Relaxed surfaces of CuLiTe2NaRb (P-4m2)

Miller indices refer to the conventional cell with roughly a = 4.5 Å, c = 14.8 Å. A slab's termination, or an adsorbate's site, needn't be the most stable one. Unless it was free, the lattice is the bulk crystal's, which may come from another functional.

A (001) slab (2 Cu, 2 Li, 2 Na, 2 Rb and 4 Te atoms), relaxed in r2SCAN+rVV10:
12
Lattice="4.4928 0 0 0 4.4928 0 0 0 28.1846" pbc="T T F"
Rb 0 2.246 7.693
Te 2.246 0 9.082
Cu 0 0 10.618
Li 2.246 2.246 10.597
Te 0 2.246 12.147
Na 2.246 0 12.9
Na 0 2.246 15.284
Te 2.246 0 16.037
Cu 0 0 17.567
Li 2.246 2.246 17.588
Te 0 2.246 19.102
Rb 2.246 0 20.492

A (001) slab (4 Cu, 4 Li, 4 Na, 4 Rb and 8 Te atoms), relaxed in r2SCAN+rVV10 with the first 12 atoms held:
24
Lattice="4.4928 0 0 0 4.4928 0 0 0 42.8679" pbc="T T F"
Na 0 2.246 15.268
Te 2.246 0 15.935
Cu 0 0 17.424
Li 2.246 2.246 17.448
Te 0 2.246 18.937
Rb 2.246 0 20.235
Rb 0 2.246 22.633
Te 2.246 0 23.931
Cu 0 0 25.443
Li 2.246 2.246 25.42
Te 0 2.246 26.933
Na 2.246 0 27.6
Rb 0 2.246 7.619
Te 2.246 0 9.014
Cu 0 0 10.548
Li 2.246 2.246 10.528
Te 0 2.246 12.085
Na 2.246 0 12.811
Na 0 2.246 30.057
Te 2.246 0 30.783
Cu 0 0 32.32
Li 2.246 2.246 32.34
Te 0 2.246 33.854
Rb 2.246 0 35.249
